Relaxed surfaces of HfCd (P4/nmm)

Miller indices refer to the conventional cell with roughly a = 3.1 Å, c = 8.6 Å. A slab's termination, or an adsorbate's site, needn't be the most stable one. Unless it was free, the lattice is the bulk crystal's, which may come from another functional.

A (001) slab (2 Cd and 2 Hf atoms), relaxed in r2SCAN:
4
Lattice="3.0555 0 0 0 3.0555 0 0 0 21.9003" pbc="T T F"
Cd 2.292 2.292 7.645
Hf 0.764 0.764 9.848
Hf 2.292 2.292 12.052
Cd 0.764 0.764 14.255

A (001) slab with O added as an adsorbate (8 Cd, 8 Hf and 1 O atoms), relaxed in r2SCAN with the first 8 atoms held:
17
Lattice="6.111 0 0 0 6.111 0 0 0 21.9003" pbc="T T F"
Cd 2.292 2.292 6.395
Cd 5.347 2.292 6.395
Cd 2.292 5.347 6.395
Cd 5.347 5.347 6.395
Hf 0.764 0.764 8.598
Hf 3.819 0.764 8.598
Hf 0.764 3.819 8.598
Hf 3.819 3.819 8.598
Hf 2.292 2.292 10.728
Hf 5.347 5.347 10.728
Hf 5.347 2.292 10.811
Hf 2.292 5.347 10.939
O 2.292 5.347 13.034
Cd 0.662 0.866 13.11
Cd 3.921 0.866 13.11
Cd 0.662 3.718 13.11
Cd 3.921 3.718 13.11
